Relaxed structures from a DFT study of Si(nPr)Cl3 adsorbed on amorphous Si3N4 with 4.3 NH2 and 4.3 NH per nm²

They can include metastable forms and reference structures, such as a clean host or a free molecule. Learned potentials proposed many of the starting structures, and made any amorphous part.

A slab (C3Cl3H35N46Si32), relaxed in r2SCAN+rVV10 with the first 39 atoms held:
119
Lattice="10.7284 0 0 0.5929 10.8538 0 0 0 30" pbc="T T F"
H 2.188 4.547 5
H 5.754 2.33 5.18
H 10.494 4.261 5.169
H 3.997 7.335 5.398
H 6.981 8.052 5.417
H 3.483 2.948 5.589
H 6.258 10.457 5.727
H 5.228 4.859 5.786
Si 1.007 4.577 5.898
H 1.956 8.568 6.009
H 10.335 1.802 6.179
N 3.734 6.919 6.282
Si 5.192 1.868 6.478
N 3.711 2.662 6.536
N 8.811 6.255 6.483
H 2.967 10.382 6.474
N 5.474 0.144 6.553
H 8.732 0.884 6.606
H 11.187 8.916 6.608
N 0.959 6.191 6.706
Si 7.428 7.49 6.714
N 8.138 0.096 6.828
Si 4.791 5.75 6.882
Si 2.231 7.385 6.867
N 10.335 8.554 7.019
N 1.193 3.546 7.276
Si 10.277 6.88 7.401
N 3.258 10.443 7.433
Si 10.619 2.415 7.501
N 6.178 6.616 7.522
Si 6.697 0.455 7.707
N 6.376 2.136 7.84
Si 2.889 3.427 7.774
Si 9.291 9.658 7.783
Si 8.696 4.95 7.914
N 7.897 8.588 7.904
N 9.094 3.269 7.985
N 3.942 4.813 8.137
N 2.371 7.853 8.543
Si 2.261 0.795 8.616
N 0.538 1.137 8.56
Si 3.485 9.26 8.628
Si 7.496 3.03 8.838
N 9.803 5.96 8.787
N 7.273 4.741 8.89
N 3.075 2.261 8.998
N 4.979 8.625 8.999
Si 6.638 8.917 9.037
Si 6.422 6.199 9.216
N 7.099 10.531 9.343
N 9.642 10.521 9.315
Si 3.916 5.097 9.824
N 3.425 10.557 9.807
Si 10.522 0.27 9.895
Si 1.962 7.068 10.1
N 7.033 7.591 10.1
N 5.011 6.283 10.248
N 2.29 5.347 10.266
Si 10.041 5.741 10.449
N 7.789 2.463 10.457
Si 8.421 10.342 10.51
Si 3.65 2.449 10.624
N 4.628 3.793 10.599
Si 4.704 7.943 10.616
N 0.961 9.683 10.606
N 10.532 4.113 10.833
N 11.108 7.056 10.761
N 3.034 7.995 11.138
N 4.742 1.27 11.24
N 10.478 1.354 11.268
Si 9.435 2.775 11.276
Si 4.381 10.708 11.258
Si 1.47 4.263 11.399
Si 10.635 8.579 11.422
N 8.957 8.866 11.376
Si 6.45 1.784 11.541
H 5.076 4.014 11.484
N 8.725 6.019 11.507
Si 7.923 7.507 11.54
N 2.22 2.693 11.583
N 5.252 9.276 11.598
Si 2.143 9.369 11.827
N 7.381 0.394 11.896
Si 1.265 1.399 12.227
H 8.588 5.326 12.234
N 2.943 10.832 12.311
H 5.806 9.124 12.434
H 7.838 10.679 12.718
N 6.189 2.896 12.814
N 9.01 3.195 12.912
N 0.862 8.817 12.874
N 1.618 4.977 12.958
N 7.04 7.632 13.032
H 1.297 5.926 13.081
H 6.946 3.45 13.184
H 6.443 6.85 13.275
H 8.583 2.429 13.422
H 9.857 3.435 13.418
H 5.441 2.725 13.468
H 0.974 8.142 13.616
N 0.775 1.818 13.833
H 1.39 4.399 13.755
H 3.634 7.375 13.818
H 7.613 7.865 13.832
H 10.719 1.273 14.172
H 3.948 9.863 14.332
H 1.529 1.735 14.505
C 3.651 7.191 14.896
H 3.996 6.167 15.049
H 2.622 7.247 15.261
H 5.564 8.101 15.253
Cl 7.075 10.732 15.3
C 4.063 9.638 15.401
Cl 3.936 1.958 15.622
C 4.538 8.198 15.619
H 3.07 9.796 15.842
Si 4.594 0.068 16.081
H 4.566 7.975 16.69
Cl 5.353 10.797 18.112

A slab (C3Cl3H35N46Si32), relaxed in r2SCAN+rVV10 with the first 39 atoms held:
119
Lattice="10.7284 0 0 0.5929 10.8538 0 0 0 30" pbc="T T F"
H 2.188 4.547 5
H 5.754 2.33 5.18
H 10.494 4.261 5.169
H 3.997 7.335 5.398
H 6.981 8.052 5.417
H 3.483 2.948 5.589
H 6.258 10.457 5.727
H 5.228 4.859 5.786
Si 1.007 4.577 5.898
H 1.956 8.568 6.009
H 10.335 1.802 6.179
N 3.734 6.919 6.282
Si 5.192 1.868 6.478
N 3.711 2.662 6.536
N 8.811 6.255 6.483
H 2.967 10.382 6.474
N 5.474 0.144 6.553
H 8.732 0.884 6.606
H 11.187 8.916 6.608
N 0.959 6.191 6.706
Si 7.428 7.49 6.714
N 8.138 0.096 6.828
Si 4.791 5.75 6.882
Si 2.231 7.385 6.867
N 10.335 8.554 7.019
N 1.193 3.546 7.276
Si 10.277 6.88 7.401
N 3.258 10.443 7.433
Si 10.619 2.415 7.501
N 6.178 6.616 7.522
Si 6.697 0.455 7.707
N 6.376 2.136 7.84
Si 2.889 3.427 7.774
Si 9.291 9.658 7.783
Si 8.696 4.95 7.914
N 7.897 8.588 7.904
N 9.094 3.269 7.985
N 3.942 4.813 8.137
N 2.371 7.853 8.543
Si 2.255 0.791 8.621
N 0.534 1.135 8.565
Si 3.488 9.259 8.628
Si 7.492 3.034 8.842
N 9.801 5.953 8.787
N 7.273 4.745 8.886
N 3.075 2.254 8.992
N 4.984 8.634 8.994
Si 6.64 8.925 9.039
Si 6.428 6.204 9.22
N 7.105 10.538 9.34
N 9.652 10.507 9.32
Si 3.927 5.089 9.823
N 3.397 10.546 9.825
Si 10.509 0.296 9.912
Si 1.972 7.052 10.076
N 7.011 7.608 10.124
N 5.014 6.279 10.241
N 2.304 5.341 10.279
N 7.775 2.479 10.464
Si 10.027 5.755 10.456
Si 8.416 10.341 10.513
Si 3.646 2.452 10.618
N 4.64 3.785 10.591
Si 4.733 7.942 10.611
N 11.103 7.09 10.685
N 0.935 9.725 10.705
N 10.517 4.135 10.876
N 3.042 7.985 11.101
N 4.727 1.27 11.236
N 10.469 1.382 11.269
Si 9.411 2.79 11.299
Si 4.372 10.711 11.282
Si 1.452 4.284 11.416
Si 10.61 8.565 11.372
N 8.96 8.865 11.359
Si 6.438 1.775 11.549
H 5.099 3.997 11.473
N 8.709 6.037 11.509
N 2.221 2.711 11.573
Si 7.907 7.526 11.577
N 5.234 9.278 11.604
Si 2.205 9.356 11.787
N 7.333 0.365 11.88
Si 1.255 1.431 12.237
H 8.645 5.39 12.288
N 2.914 10.829 12.339
H 5.785 9.132 12.446
N 6.173 2.876 12.828
H 8.093 10.797 12.783
N 8.974 3.177 12.934
N 1.451 5.169 12.891
H 1.286 7.505 12.91
N 0.978 8.492 12.893
N 7.087 7.72 13.073
H 6.922 3.44 13.2
H 2.328 5.559 13.222
H 8.549 2.396 13.426
H 6.485 6.995 13.439
H 5.423 2.704 13.478
H 9.823 3.378 13.454
H 0.955 4.795 13.689
N 0.763 1.918 13.807
H 7.655 8.106 13.818
H 10.751 1.349 14.206
Cl 9.802 10.168 14.376
H 1.516 1.99 14.48
Si 0.887 8.79 14.694
Cl 2.865 7.573 14.776
Cl 10.462 7.262 15.492
H 2.672 10.256 15.491
H 0.497 0.095 15.895
C 1.673 10.029 15.875
H 2.297 8.521 17.297
C 1.775 9.479 17.304
H 0.77 9.289 17.691
H 3.522 10.631 17.873
H 1.397 0.57 18.25
C 2.5 10.458 18.22
H 2.554 10.078 19.242

A slab (C3Cl3H35N46Si32), relaxed in r2SCAN+rVV10 with the first 39 atoms held:
119
Lattice="10.7284 0 0 0.5929 10.8538 0 0 0 30" pbc="T T F"
H 2.188 4.547 5
H 5.754 2.33 5.18
H 10.494 4.261 5.169
H 3.997 7.335 5.398
H 6.981 8.052 5.417
H 3.483 2.948 5.589
H 6.258 10.457 5.727
H 5.228 4.859 5.786
Si 1.007 4.577 5.898
H 1.956 8.568 6.009
H 10.335 1.802 6.179
N 3.734 6.919 6.282
Si 5.192 1.868 6.478
N 3.711 2.662 6.536
N 8.811 6.255 6.483
H 2.967 10.382 6.474
N 5.474 0.144 6.553
H 8.732 0.884 6.606
H 11.187 8.916 6.608
N 0.959 6.191 6.706
Si 7.428 7.49 6.714
N 8.138 0.096 6.828
Si 4.791 5.75 6.882
Si 2.231 7.385 6.867
N 10.335 8.554 7.019
N 1.193 3.546 7.276
Si 10.277 6.88 7.401
N 3.258 10.443 7.433
Si 10.619 2.415 7.501
N 6.178 6.616 7.522
Si 6.697 0.455 7.707
N 6.376 2.136 7.84
Si 2.889 3.427 7.774
Si 9.291 9.658 7.783
Si 8.696 4.95 7.914
N 7.897 8.588 7.904
N 9.094 3.269 7.985
N 3.942 4.813 8.137
N 2.371 7.853 8.543
Si 2.262 0.795 8.616
N 0.54 1.136 8.559
Si 3.485 9.261 8.63
Si 7.497 3.029 8.835
N 9.801 5.962 8.786
N 7.274 4.74 8.893
N 3.074 2.263 9
N 4.98 8.626 8.998
Si 6.638 8.918 9.04
Si 6.423 6.2 9.216
N 7.102 10.531 9.344
N 9.646 10.519 9.314
Si 3.917 5.098 9.823
N 3.429 10.561 9.808
Si 10.527 0.264 9.895
Si 1.963 7.072 10.101
N 7.034 7.591 10.101
N 5.012 6.284 10.248
N 2.291 5.347 10.269
Si 10.038 5.744 10.447
N 7.79 2.455 10.452
Si 8.426 10.339 10.509
Si 3.65 2.449 10.626
N 4.626 3.794 10.6
Si 4.7 7.945 10.615
N 0.968 9.681 10.614
N 10.526 4.109 10.814
N 11.109 7.055 10.759
N 3.034 7.997 11.138
N 4.74 1.271 11.248
N 10.479 1.355 11.263
Si 9.435 2.772 11.264
Si 4.377 10.706 11.265
Si 1.459 4.258 11.384
Si 10.638 8.577 11.426
N 8.962 8.864 11.369
Si 6.452 1.776 11.536
H 5.091 4.017 11.474
N 8.731 6.025 11.514
Si 7.922 7.51 11.542
N 2.22 2.695 11.59
N 5.258 9.278 11.59
Si 2.145 9.364 11.847
N 7.384 0.39 11.9
Si 1.262 1.392 12.228
H 8.578 5.322 12.229
N 2.945 10.832 12.319
H 5.801 9.132 12.434
H 7.841 10.666 12.717
N 6.21 2.894 12.808
N 9.014 3.2 12.901
N 0.857 8.813 12.879
N 1.561 4.975 12.951
H 1.186 5.909 13.049
N 7.045 7.656 13.032
H 6.959 3.476 13.152
H 6.339 6.962 13.244
H 8.588 2.438 13.417
H 5.437 2.778 13.441
H 9.856 3.455 13.408
H 0.961 8.165 13.646
H 1.253 4.39 13.718
N 0.756 1.791 13.838
H 7.623 7.792 13.851
H 10.651 1.286 14.116
H 3.707 4.656 14.178
H 3.675 2.049 14.382
H 1.474 1.583 14.522
Cl 3.96 7.846 14.641
C 3.955 4.693 15.246
H 5.049 4.697 15.34
C 3.891 2.164 15.449
H 4.974 2.096 15.584
H 2.266 3.51 15.873
Si 3.366 6.326 15.867
H 3.445 1.313 15.97
C 3.355 3.488 15.979
Cl 1.321 6.411 16.027
H 3.561 3.562 17.052
Cl 4.118 6.685 17.736

A slab (C3Cl3H35N46Si32), relaxed in r2SCAN+rVV10 with the first 39 atoms held:
119
Lattice="10.7284 0 0 0.5929 10.8538 0 0 0 30" pbc="T T F"
H 2.188 4.547 5
H 5.754 2.33 5.18
H 10.494 4.261 5.169
H 3.997 7.335 5.398
H 6.981 8.052 5.417
H 3.483 2.948 5.589
H 6.258 10.457 5.727
H 5.228 4.859 5.786
Si 1.007 4.577 5.898
H 1.956 8.568 6.009
H 10.335 1.802 6.179
N 3.734 6.919 6.282
Si 5.192 1.868 6.478
N 3.711 2.662 6.536
N 8.811 6.255 6.483
H 2.967 10.382 6.474
N 5.474 0.144 6.553
H 8.732 0.884 6.606
H 11.187 8.916 6.608
N 0.959 6.191 6.706
Si 7.428 7.49 6.714
N 8.138 0.096 6.828
Si 4.791 5.75 6.882
Si 2.231 7.385 6.867
N 10.335 8.554 7.019
N 1.193 3.546 7.276
Si 10.277 6.88 7.401
N 3.258 10.443 7.433
Si 10.619 2.415 7.501
N 6.178 6.616 7.522
Si 6.697 0.455 7.707
N 6.376 2.136 7.84
Si 2.889 3.427 7.774
Si 9.291 9.658 7.783
Si 8.696 4.95 7.914
N 7.897 8.588 7.904
N 9.094 3.269 7.985
N 3.942 4.813 8.137
N 2.371 7.853 8.543
Si 2.254 0.791 8.62
N 0.534 1.135 8.566
Si 3.487 9.259 8.629
Si 7.492 3.033 8.842
N 9.802 5.953 8.787
N 7.273 4.745 8.887
N 3.075 2.254 8.992
N 4.983 8.635 8.994
Si 6.641 8.925 9.039
Si 6.428 6.203 9.219
N 7.105 10.537 9.34
N 9.653 10.507 9.321
Si 3.927 5.09 9.822
N 3.397 10.547 9.825
Si 10.51 0.295 9.914
Si 1.971 7.053 10.076
N 7.012 7.607 10.122
N 5.014 6.28 10.241
N 2.304 5.342 10.279
N 7.776 2.477 10.463
Si 10.027 5.754 10.457
Si 8.416 10.341 10.514
Si 3.647 2.453 10.617
N 4.642 3.786 10.589
Si 4.731 7.943 10.611
N 11.102 7.09 10.685
N 0.934 9.724 10.708
N 10.517 4.135 10.877
N 3.041 7.986 11.099
N 4.726 1.27 11.237
N 10.472 1.382 11.271
Si 9.412 2.789 11.301
Si 4.371 10.711 11.281
Si 1.453 4.285 11.416
Si 10.609 8.565 11.376
N 8.958 8.865 11.361
Si 6.437 1.776 11.549
H 5.1 3.998 11.472
N 8.71 6.037 11.51
N 2.224 2.714 11.573
Si 7.905 7.524 11.576
N 5.235 9.279 11.602
Si 2.204 9.353 11.79
N 7.339 0.37 11.881
Si 1.259 1.434 12.237
H 8.643 5.388 12.287
N 2.913 10.829 12.339
H 5.771 9.128 12.453
N 6.172 2.878 12.827
H 8.055 10.778 12.779
N 8.973 3.173 12.935
N 1.452 5.17 12.892
H 1.289 7.503 12.915
N 0.978 8.488 12.895
N 7.079 7.713 13.07
H 6.922 3.439 13.202
H 2.325 5.568 13.222
H 8.548 2.389 13.422
H 6.463 6.992 13.423
H 5.418 2.709 13.474
H 9.826 3.364 13.456
H 0.953 4.799 13.69
N 0.78 1.938 13.807
H 7.648 8.077 13.826
H 0.077 1.351 14.244
Cl 9.86 10.18 14.336
H 1.542 2.081 14.457
Cl 2.925 7.615 14.703
Si 0.906 8.814 14.698
H 2.441 10.592 15.298
Cl 10.515 7.286 15.538
C 1.733 10.006 15.899
H 10.468 0.783 16.24
H 2.359 9.353 16.511
C 0.308 0.048 16.812
H 1.936 1.392 17.324
H 10.881 10.298 17.335
C 1.193 0.766 17.826
H 1.736 0.053 18.45
H 0.604 1.408 18.483
